Relaxed structures from a DFT study of a regular Si-Si bond near the interface of SiO2 on Si(001) (model 2)

They can include metastable forms and reference structures, such as a clean host or a free molecule. Learned potentials proposed many of the starting structures, and made any amorphous part.

A periodic cell (H6O84Si167, charge +1, net moment 1 μB), relaxed in r2SCAN:
257
Lattice="12.1738 0 0 0 12.1738 0 0.0833 -0.0539 29.9199" pbc="T T T"
H 12.118 8.21 0.065
Si 9.058 6.963 0.214
Si 6.988 10.75 0.547
Si 4.11 5.282 0.686
O 7.848 7.942 0.697
Si 0.949 0.395 0.752
O 8.608 5.582 0.931
Si 10.048 3.016 1.082
O 3.903 6.835 1.091
Si 11.161 7.772 1.097
H 3.525 1.252 1.158
Si 4.913 1.78 1.234
Si 0.01 4.108 1.224
O 2.055 11.432 1.153
Si 10.905 11.645 1.225
O 3.001 9.129 1.918
Si 7.311 8.863 1.962
Si 6.147 0.074 2.228
Si 8.735 4.606 2.24
Si 1.139 2.337 2.263
Si 4.742 3.784 2.381
Si 3.555 7.679 2.444
Si 9.93 1.154 2.47
Si 12.059 6.086 2.467
Si 10.999 9.678 2.47
Si 2.518 10.594 2.476
Si 5.595 8.037 3.546
Si 7.938 0.689 3.642
Si 6.741 4.306 3.55
Si 9.037 9.227 3.635
Si 4.356 11.533 3.642
Si 2.951 3.03 3.677
Si 1.798 6.703 3.717
Si 10.277 5.487 3.827
Si 0.638 10.253 3.843
Si 11.658 1.829 3.859
Si 6.14 6.16 4.923
Si 3.682 1.206 4.996
Si 7.319 2.511 5.003
Si 8.502 11.033 5.038
Si 2.399 4.865 5.062
Si 9.65 7.385 5.054
Si 4.952 9.759 5.05
Si 0.056 12.142 5.143
Si 10.986 3.679 5.153
Si 1.234 8.463 5.185
Si 4.297 5.518 6.329
Si 1.897 0.608 6.439
Si 5.496 1.877 6.373
Si 9.126 3.075 6.436
Si 7.872 6.749 6.425
Si 11.51 7.929 6.449
Si 3.113 9.135 6.43
Si 6.719 10.415 6.44
Si 10.344 11.588 6.428
Si 0.621 4.307 6.496
Si 4.895 3.709 7.746
Si 6.117 0.075 7.779
Si 9.753 1.248 7.79
Si 1.255 2.446 7.797
Si 8.523 4.919 7.781
Si 12.156 6.132 7.833
Si 3.698 7.313 7.774
Si 7.299 8.58 7.794
Si 10.95 9.774 7.801
Si 2.495 10.968 7.798
Si 3.07 3.098 9.141
Si 1.843 6.767 9.145
Si 0.629 10.387 9.137
Si 4.303 11.63 9.147
Si 7.945 0.663 9.162
Si 11.59 1.842 9.158
Si 6.712 4.306 9.15
Si 10.335 5.516 9.18
Si 5.49 7.962 9.163
Si 9.124 9.178 9.157
Si 0.032 0.015 10.537
Si 3.681 1.271 10.516
Si 7.33 2.484 10.529
Si 10.964 3.673 10.513
Si 2.452 4.938 10.494
Si 6.14 6.148 10.517
Si 9.743 7.372 10.521
Si 1.234 8.592 10.53
Si 4.884 9.809 10.51
Si 8.546 11.009 10.525
Si 0.61 4.338 11.849
Si 4.3 5.537 11.838
Si 1.865 0.642 11.895
Si 5.503 1.868 11.887
Si 9.157 3.086 11.91
Si 7.955 6.777 11.914
Si 11.553 8.003 11.888
Si 3.052 9.248 11.884
Si 6.705 10.43 11.864
Si 10.379 11.575 11.914
Si 3.714 7.395 13.147
Si 9.746 1.224 13.25
Si 1.277 2.521 13.174
Si 4.949 3.731 13.21
Si 12.153 6.176 13.207
Si 7.352 8.654 13.239
Si 6.038 0.023 13.27
Si 8.602 4.959 13.268
Si 10.983 9.776 13.366
Si 2.442 11.019 13.355
Si 1.859 6.821 14.431
Si 11.625 1.911 14.499
Si 3.124 3.098 14.526
Si 5.515 8.019 14.523
Si 7.876 0.6 14.587
Si 6.774 4.347 14.6
Si 9.099 9.285 14.74
Si 10.428 5.664 14.809
Si 0.611 10.437 14.777
Si 4.269 11.586 14.759
Si 2.548 5.017 15.729
Si 7.422 2.486 15.88
Si 11.028 3.67 15.938
Si 6.24 6.257 15.874
Si 12.165 0.223 16.028
Si 3.688 1.352 16.006
Si 9.152 7.289 16.01
Si 1.303 8.504 16.025
Si 4.859 9.652 16.097
Si 8.455 11.088 16.162
O 7.702 6.803 16.602
Si 11.783 7.023 16.682
Si 0.72 4.465 17.107
Si 4.181 6.076 17.085
Si 10.094 0.328 17.215
Si 5.601 2.046 17.243
Si 9.352 2.631 17.235
Si 3.296 8.298 17.346
Si 1.822 0.905 17.383
O 10.287 7.592 17.475
Si 6.697 10.075 17.524
O 0.168 5.926 17.758
O 5.453 3.47 18.026
H 2.223 11.904 18.197
O 5.962 0.965 18.4
Si 1.576 2.948 18.628
O 9.089 3.34 18.705
Si 4.345 4.423 18.722
O 10.483 9.952 18.663
O 3.124 8.593 18.95
O 3.058 3.493 19.036
Si 10.191 8.42 18.996
Si 5.97 11.664 19.049
Si 10.618 11.493 19.21
Si 7.111 8.493 19.335
O 6.27 7.092 19.445
O 8.702 8.114 19.462
O 4.49 11.328 19.62
O 12.141 11.777 19.713
O 0.71 2.933 19.989
O 11.309 7.96 20.025
O 4.903 4.942 20.14
Si 8.982 3.099 20.308
O 7.002 11.644 20.297
Si 3.032 8.317 20.549
O 9.633 11.697 20.485
O 8.153 1.75 20.584
H 6.744 9.231 20.561
Si 5.454 6.362 20.669
O 2.343 0.032 20.836
O 10.453 2.885 20.912
O 1.582 7.716 20.917
Si 8.245 0.199 21.013
Si 3.656 11.259 21.003
O 8.261 4.337 21.055
O 4.203 7.315 21.053
Si 0.754 12.072 21.113
Si 11.994 2.703 21.309
O 3.204 9.735 21.288
Si 12.205 7.63 21.35
O 11.777 6.114 21.67
O 0.139 1.208 21.817
O 6.41 5.981 21.918
O 0.544 10.841 22.092
O 4.606 11.731 22.21
Si 7.327 4.701 22.342
H 8.17 0.031 22.463
O 0.157 3.708 22.508
O 6.484 3.369 22.743
O 11.896 8.541 22.666
Si 12.008 5.212 22.985
Si 12.089 10.03 23.316
O 8.188 5.125 23.645
O 10.648 10.662 23.71
Si 4.552 -0.04 23.775
O 4.893 1.534 23.837
O 1.102 5.817 23.758
O 10.752 5.32 23.976
Si 6.063 2.601 24.116
O 3.061 11.764 24.295
Si 9.414 4.747 24.64
O 0.951 10.145 24.574
O 9.585 3.136 24.735
O 5.653 11.362 24.654
O 7.332 1.833 24.791
O 8.169 10.619 24.756
O 3.207 5.178 25.019
O 5.565 6.341 24.953
O 6.295 8.857 24.96
Si 9.703 11.048 24.976
O 5.471 3.72 25.111
O 9.663 0.494 25.177
Si 1.63 5.406 25.219
Si 2.262 10.793 25.314
Si 8.836 1.875 25.418
Si 6.698 10.368 25.359
Si 4.718 5.079 25.507
O 0.939 3.989 25.648
O 3.235 9.607 25.828
Si 6.018 7.58 25.89
O 9.205 5.422 26.099
O 1.281 6.635 26.215
O 10.303 10.141 26.171
O 2.856 2.359 26.551
O 1.895 11.627 26.644
O 7.359 7.213 26.712
O 0.382 1.566 26.834
Si 1.346 2.892 26.784
O 4.838 7.903 26.95
O 8.757 2.188 26.999
O 6.663 10.529 26.988
H 3.594 2.624 27.111
O 4.706 5.161 27.123
Si 8.263 6.004 27.284
Si 3.689 8.985 27.264
O 11.988 8.506 27.503
Si 0.825 0.185 27.6
Si 1.065 7.438 27.607
Si 11.064 9.857 27.56
O 7.287 4.793 27.767
O 11.885 11.221 27.875
O 2.398 8.301 27.959
O 5.388 2.922 28.088
O 1.188 3.678 28.173
Si 5.747 4.509 28.16
O 4.36 10.096 28.249
O 5.49 0.302 28.264
Si 5.795 10.871 28.345
O 9.234 0.144 28.503
Si 8.852 1.717 28.528
O 9.125 6.597 28.527
O 0.879 6.275 28.736
O 9.92 9.765 28.731
Si 5.84 1.683 29.044
O 1.332 0.637 29.083
O 7.433 1.849 29.285
Si 1.303 4.796 29.312
O 9.86 2.645 29.392
O 5.48 5.142 29.614
Si 9.349 11.079 29.578
O 2.866 4.779 29.791

A periodic cell (H6O84Si167, charge +2), relaxed in r2SCAN:
257
Lattice="12.1738 0 0 0 12.1738 0 0.0833 -0.0539 29.9199" pbc="T T T"
H 12.128 8.213 0.07
Si 9.06 6.966 0.214
Si 6.987 10.752 0.546
Si 0.954 0.396 0.749
Si 4.117 5.29 0.688
O 7.853 7.945 0.704
O 8.613 5.587 0.936
Si 10.052 3.018 1.079
O 3.928 6.844 1.1
Si 11.165 7.774 1.095
H 3.527 1.255 1.167
Si 4.915 1.783 1.232
Si 0.013 4.11 1.218
O 2.059 11.436 1.16
Si 10.909 11.647 1.225
O 3.007 9.133 1.928
Si 7.315 8.87 1.962
Si 6.151 0.079 2.227
Si 8.74 4.609 2.24
Si 1.144 2.34 2.26
Si 4.747 3.787 2.38
Si 3.565 7.684 2.449
Si 9.934 1.157 2.469
Si 12.064 6.087 2.464
Si 11.005 9.68 2.47
Si 2.524 10.598 2.48
Si 6.745 4.308 3.549
Si 7.943 0.693 3.641
Si 5.604 8.044 3.554
Si 9.042 9.232 3.635
Si 4.364 11.539 3.644
Si 2.957 3.033 3.675
Si 1.804 6.703 3.714
Si 10.283 5.489 3.826
Si 0.64 10.255 3.846
Si 11.665 1.832 3.855
Si 6.148 6.162 4.922
Si 3.687 1.21 4.997
Si 7.325 2.516 5.001
Si 8.509 11.04 5.037
Si 2.408 4.867 5.061
Si 9.657 7.389 5.05
Si 4.96 9.768 5.055
Si 0.06 12.146 5.142
Si 10.995 3.682 5.15
Si 1.244 8.463 5.183
Si 4.306 5.522 6.328
Si 1.902 0.613 6.438
Si 5.504 1.882 6.372
Si 9.135 3.078 6.431
Si 7.878 6.752 6.422
Si 11.515 7.933 6.445
Si 3.12 9.14 6.43
Si 6.729 10.425 6.445
Si 10.349 11.593 6.428
Si 0.629 4.311 6.494
Si 4.902 3.712 7.745
Si 6.126 0.088 7.785
Si 9.761 1.254 7.788
Si 1.262 2.45 7.795
Si 8.534 4.923 7.775
Si 12.164 6.135 7.829
Si 3.708 7.314 7.773
Si 7.307 8.585 7.789
Si 10.957 9.778 7.796
Si 2.499 10.97 7.796
Si 3.078 3.101 9.142
Si 6.726 4.309 9.145
Si 1.849 6.77 9.14
Si 0.633 10.391 9.135
Si 4.309 11.636 9.143
Si 7.96 0.677 9.169
Si 11.599 1.844 9.154
Si 10.343 5.52 9.177
Si 5.498 7.969 9.163
Si 9.129 9.184 9.151
Si 0.038 0.017 10.534
Si 3.687 1.272 10.515
Si 7.339 2.502 10.541
Si 10.976 3.676 10.507
Si 2.461 4.943 10.489
Si 6.145 6.145 10.509
Si 9.75 7.379 10.511
Si 1.241 8.591 10.526
Si 4.887 9.815 10.506
Si 8.549 11.013 10.522
Si 0.62 4.33 11.846
Si 4.31 5.535 11.834
Si 1.871 0.642 11.892
Si 5.512 1.87 11.888
Si 9.187 3.097 11.928
Si 7.96 6.8 11.91
Si 11.55 8.014 11.883
Si 3.054 9.252 11.882
Si 6.703 10.442 11.86
Si 10.38 11.582 11.905
Si 3.732 7.399 13.135
Si 1.288 2.517 13.176
Si 4.958 3.731 13.206
Si 12.178 6.183 13.184
Si 7.343 8.667 13.237
Si 6.038 0.025 13.275
Si 9.749 1.218 13.256
Si 8.582 4.983 13.264
Si 10.984 9.784 13.359
Si 2.443 11.017 13.356
Si 1.882 6.801 14.412
Si 11.635 1.893 14.496
Si 3.138 3.091 14.532
Si 5.514 8.023 14.529
Si 7.877 0.597 14.592
Si 6.78 4.342 14.618
Si 9.092 9.303 14.724
Si 10.467 5.666 14.832
Si 0.603 10.438 14.773
Si 4.264 11.587 14.761
Si 2.556 5.007 15.729
Si 7.424 2.479 15.892
Si 11.026 3.639 15.937
Si 6.235 6.255 15.879
Si 12.16 0.214 16.042
Si 3.684 1.345 16.016
Si 9.143 7.322 16.012
Si 1.293 8.479 15.981
Si 4.839 9.649 16.098
Si 8.441 11.083 16.175
O 7.715 6.789 16.59
Si 11.738 7.037 16.685
Si 0.72 4.441 17.093
Si 4.178 6.063 17.098
Si 10.088 0.319 17.228
Si 5.598 2.038 17.253
Si 9.35 2.623 17.252
Si 1.818 0.897 17.396
Si 3.275 8.277 17.352
O 10.273 7.615 17.477
Si 6.678 10.063 17.531
O 0.115 5.904 17.702
O 5.446 3.462 18.031
H 2.226 11.895 18.204
O 5.97 0.956 18.399
Si 1.564 2.939 18.643
O 9.102 3.343 18.715
Si 4.338 4.409 18.737
O 10.475 9.959 18.687
O 3.098 8.583 18.947
O 3.046 3.484 19.041
Si 10.178 8.431 19.023
Si 5.969 11.658 19.059
Si 10.617 11.503 19.232
Si 7.094 8.482 19.347
O 6.26 7.079 19.444
O 8.688 8.112 19.469
O 4.488 11.326 19.623
O 12.143 11.789 19.715
O 0.682 2.942 19.989
O 11.307 7.947 20.022
O 4.896 4.932 20.149
Si 8.975 3.096 20.32
O 7.012 11.628 20.293
O 9.635 11.714 20.504
O 8.131 1.751 20.57
Si 3.021 8.312 20.554
H 6.721 9.224 20.567
Si 5.447 6.353 20.677
O 2.345 0.028 20.838
O 10.438 2.857 20.931
O 1.572 7.713 20.92
Si 8.237 0.206 21.022
O 4.194 7.309 21.046
Si 3.658 11.256 21.011
O 8.26 4.339 21.059
Si 0.758 12.07 21.121
Si 11.983 2.697 21.324
O 3.204 9.73 21.284
Si 12.198 7.624 21.361
O 11.77 6.108 21.672
O 0.151 1.207 21.826
O 6.407 5.98 21.921
O 0.538 10.831 22.085
O 4.612 11.724 22.213
Si 7.326 4.701 22.351
H 8.152 0.046 22.472
O 0.148 3.707 22.514
O 6.483 3.368 22.744
O 11.883 8.54 22.668
Si 12.003 5.212 22.994
Si 12.083 10.029 23.32
O 8.187 5.128 23.65
O 10.645 10.666 23.709
Si 4.552 -0.041 23.78
O 4.892 1.533 23.834
O 1.101 5.819 23.756
O 10.749 5.325 23.981
Si 6.06 2.601 24.119
O 3.058 11.759 24.288
Si 9.412 4.75 24.647
O 0.949 10.143 24.571
O 9.582 3.138 24.737
O 5.651 11.364 24.661
O 7.33 1.833 24.791
O 8.168 10.621 24.758
O 3.204 5.179 25.022
O 5.562 6.342 24.953
O 6.295 8.858 24.961
Si 9.702 11.052 24.978
O 5.468 3.721 25.111
O 9.662 0.497 25.177
Si 1.627 5.411 25.221
Si 2.258 10.794 25.313
Si 8.834 1.876 25.419
Si 6.698 10.368 25.362
Si 4.715 5.08 25.508
O 0.93 3.998 25.653
O 3.231 9.609 25.832
Si 6.015 7.58 25.891
O 9.206 5.424 26.105
O 1.28 6.644 26.211
O 10.305 10.146 26.172
O 2.851 2.354 26.526
O 1.888 11.633 26.638
O 7.356 7.212 26.714
O 0.376 1.573 26.842
Si 1.347 2.894 26.78
O 4.835 7.904 26.95
O 8.753 2.189 27
O 6.665 10.528 26.992
H 3.592 2.614 27.085
O 4.707 5.162 27.124
Si 8.261 6.006 27.287
Si 3.687 8.985 27.265
O 11.987 8.51 27.506
Si 0.822 0.19 27.6
Si 1.064 7.442 27.606
Si 11.064 9.861 27.561
O 7.289 4.793 27.772
O 11.884 11.225 27.882
O 2.397 8.302 27.963
O 5.389 2.922 28.087
O 1.22 3.675 28.175
Si 5.749 4.509 28.159
O 5.489 0.302 28.266
O 4.359 10.096 28.252
Si 5.792 10.871 28.343
O 9.236 0.147 28.507
Si 8.851 1.719 28.528
O 9.124 6.601 28.53
O 0.874 6.274 28.731
O 9.92 9.766 28.733
Si 5.841 1.684 29.041
O 1.337 0.636 29.084
O 7.434 1.848 29.291
Si 1.309 4.801 29.308
O 9.86 2.647 29.392
O 5.483 5.14 29.615
Si 9.349 11.08 29.577
O 2.863 4.798 29.809

A periodic cell (H6O84Si167, charge +2), relaxed in HSE06:
257
Lattice="12.1738 0 0 0 12.1738 0 0.0833 -0.0539 29.9199" pbc="T T T"
H 12.106 8.196 0.085
Si 9.042 6.957 0.236
Si 6.994 10.748 0.56
Si 4.112 5.29 0.705
O 7.84 7.935 0.729
Si 0.952 0.391 0.771
O 8.607 5.582 0.965
Si 10.044 3.015 1.102
O 3.945 6.839 1.129
Si 11.148 7.765 1.115
H 3.527 1.248 1.224
Si 0.003 4.107 1.238
O 2.062 11.44 1.184
Si 4.917 1.774 1.261
Si 10.914 11.641 1.252
O 3.009 9.13 1.946
Si 7.313 8.868 1.982
Si 6.16 0.071 2.243
Si 1.142 2.34 2.27
Si 8.742 4.605 2.265
Si 4.752 3.785 2.392
Si 9.939 1.153 2.489
Si 12.057 6.085 2.483
Si 3.567 7.685 2.467
Si 11.006 9.672 2.489
Si 2.527 10.594 2.495
Si 6.746 4.305 3.565
Si 5.605 8.049 3.57
Si 9.042 9.23 3.649
Si 7.947 0.689 3.655
Si 2.957 3.03 3.68
Si 1.802 6.702 3.724
Si 4.369 11.534 3.653
Si 10.283 5.486 3.845
Si 11.668 1.832 3.867
Si 0.644 10.25 3.857
Si 6.15 6.162 4.93
Si 3.691 1.208 4.999
Si 7.327 2.512 5.011
Si 8.512 11.037 5.048
Si 2.408 4.864 5.064
Si 9.657 7.389 5.061
Si 4.963 9.769 5.069
Si 0.064 12.143 5.147
Si 10.998 3.679 5.16
Si 1.245 8.459 5.194
Si 4.307 5.519 6.329
Si 1.906 0.609 6.438
Si 5.504 1.879 6.375
Si 9.137 3.075 6.436
Si 7.88 6.751 6.429
Si 3.123 9.136 6.436
Si 10.354 11.59 6.43
Si 0.632 4.309 6.498
Si 11.517 7.93 6.45
Si 6.732 10.425 6.452
Si 4.905 3.71 7.744
Si 6.13 0.089 7.787
Si 9.765 1.25 7.787
Si 1.267 2.447 7.793
Si 8.536 4.92 7.775
Si 12.166 6.133 7.83
Si 3.711 7.311 7.773
Si 7.308 8.583 7.792
Si 10.96 9.776 7.797
Si 2.503 10.969 7.795
Si 11.602 1.84 9.148
Si 3.082 3.097 9.136
Si 6.728 4.306 9.141
Si 1.853 6.767 9.136
Si 9.132 9.184 9.146
Si 0.638 10.388 9.13
Si 4.312 11.634 9.138
Si 7.964 0.677 9.167
Si 10.346 5.516 9.173
Si 5.501 7.966 9.16
Si 0.043 0.015 10.525
Si 3.692 1.27 10.507
Si 7.345 2.501 10.537
Si 10.98 3.673 10.497
Si 2.467 4.94 10.48
Si 6.151 6.142 10.501
Si 9.755 7.377 10.502
Si 1.247 8.59 10.518
Si 4.89 9.814 10.496
Si 8.551 11.012 10.513
Si 0.626 4.322 11.829
Si 4.317 5.531 11.821
Si 6.705 10.444 11.847
Si 1.876 0.638 11.879
Si 5.516 1.864 11.877
Si 9.195 3.093 11.92
Si 7.964 6.805 11.896
Si 11.556 8.014 11.87
Si 3.061 9.25 11.868
Si 10.383 11.581 11.89
Si 3.744 7.397 13.114
Si 9.751 1.213 13.244
Si 1.292 2.512 13.158
Si 4.964 3.726 13.188
Si 8.578 4.985 13.247
Si 12.186 6.178 13.16
Si 7.345 8.67 13.219
Si 6.04 0.022 13.264
Si 10.991 9.785 13.34
Si 2.45 11.015 13.339
Si 1.893 6.793 14.378
Si 11.64 1.883 14.473
Si 3.142 3.085 14.506
Si 5.522 8.022 14.512
Si 7.88 0.59 14.577
Si 6.784 4.331 14.601
Si 9.096 9.31 14.697
Si 4.266 11.581 14.747
Si 10.477 5.639 14.79
Si 0.609 10.44 14.751
Si 2.567 5.006 15.694
Si 6.25 6.251 15.846
Si 7.427 2.469 15.877
Si 11.031 3.624 15.913
Si 1.304 8.469 15.932
Si 12.169 0.213 16.021
Si 3.683 1.343 15.992
Si 9.159 7.328 15.982
Si 4.841 9.643 16.081
Si 8.442 11.078 16.159
O 7.742 6.772 16.544
Si 11.74 7.043 16.657
Si 0.729 4.438 17.046
Si 4.191 6.061 17.058
Si 10.099 0.308 17.202
Si 5.591 2.035 17.228
Si 9.354 2.61 17.232
Si 3.274 8.261 17.323
Si 1.819 0.912 17.376
O 10.287 7.62 17.447
Si 6.676 10.065 17.519
O 0.107 5.896 17.647
O 5.44 3.462 17.997
H 2.225 11.919 18.195
O 5.95 0.952 18.375
Si 1.568 2.961 18.612
O 9.103 3.322 18.694
Si 4.345 4.417 18.704
O 10.487 9.951 18.664
O 3.076 8.541 18.917
O 3.048 3.504 19.007
Si 10.19 8.426 19.005
Si 5.962 11.664 19.046
Si 10.623 11.492 19.212
Si 7.109 8.491 19.336
O 6.261 7.101 19.444
O 8.699 8.101 19.43
O 4.49 11.324 19.619
O 12.14 11.779 19.713
O 0.68 2.99 19.949
O 11.308 7.944 20.012
O 4.9 4.945 20.112
Si 8.981 3.099 20.303
O 7.008 11.644 20.274
Si 3.01 8.295 20.528
O 9.627 11.696 20.467
O 8.162 1.746 20.571
H 6.775 9.244 20.558
Si 5.448 6.356 20.662
O 2.343 0.024 20.817
O 10.45 2.899 20.909
O 1.566 7.697 20.907
Si 8.244 0.198 21.004
O 8.247 4.332 21.036
O 4.189 7.305 21.027
Si 3.647 11.245 20.997
Si 0.758 12.091 21.11
O 3.183 9.72 21.238
Si 11.995 2.74 21.29
Si 12.195 7.639 21.359
O 11.745 6.141 21.702
O 0.167 1.25 21.778
O 6.401 5.967 21.903
O 0.531 10.893 22.116
O 4.585 11.692 22.215
Si 7.326 4.693 22.335
H 8.165 0.02 22.451
O 0.16 3.74 22.485
O 11.896 8.584 22.643
O 6.489 3.362 22.738
Si 11.994 5.225 23.005
Si 12.086 10.057 23.328
O 8.193 5.121 23.627
O 10.644 10.668 23.733
O 4.905 1.515 23.806
O 1.083 5.825 23.78
Si 4.554 12.118 23.777
O 10.743 5.307 23.995
Si 6.052 2.598 24.108
O 3.07 11.763 24.313
O 0.957 10.154 24.573
O 5.662 11.35 24.644
Si 9.396 4.751 24.654
O 7.316 1.849 24.806
O 9.561 3.143 24.767
O 8.168 10.604 24.781
O 3.19 5.204 25.032
O 5.56 6.336 24.964
O 6.291 8.85 24.98
Si 9.696 11.052 24.997
O 5.43 3.716 25.079
O 9.637 0.498 25.18
Si 1.615 5.417 25.241
Si 2.256 10.805 25.329
Si 8.816 1.877 25.438
Si 6.694 10.36 25.372
Si 4.702 5.077 25.505
O 0.934 4.002 25.677
Si 6.001 7.573 25.905
O 3.217 9.623 25.863
O 9.173 5.439 26.102
O 1.26 6.645 26.231
O 10.307 10.16 26.194
O 2.841 2.356 26.553
O 1.87 11.651 26.642
O 7.331 7.21 26.743
Si 1.342 2.901 26.806
O 0.369 1.585 26.878
O 4.81 7.894 26.948
O 8.742 2.169 27.021
O 6.643 10.536 26.997
H 3.581 2.607 27.113
O 4.703 5.138 27.119
Si 8.24 6.004 27.303
Si 3.676 8.981 27.284
O 11.982 8.518 27.526
Si 0.817 0.197 27.622
Si 1.052 7.444 27.624
Si 11.063 9.869 27.582
O 7.274 4.786 27.779
O 11.886 11.228 27.902
O 2.388 8.298 27.977
O 5.377 2.909 28.109
O 1.221 3.689 28.196
Si 5.736 4.495 28.165
O 5.464 0.288 28.298
O 4.365 10.07 28.279
Si 5.786 10.863 28.361
O 9.244 0.152 28.545
Si 8.839 1.715 28.552
O 9.1 6.587 28.552
O 0.862 6.28 28.75
O 9.923 9.774 28.753
O 1.332 0.631 29.106
Si 5.825 1.67 29.062
O 7.417 1.827 29.301
Si 1.296 4.81 29.331
O 9.831 2.654 29.42
O 5.459 5.132 29.613
Si 9.356 11.081 29.605
O 2.841 4.814 29.852
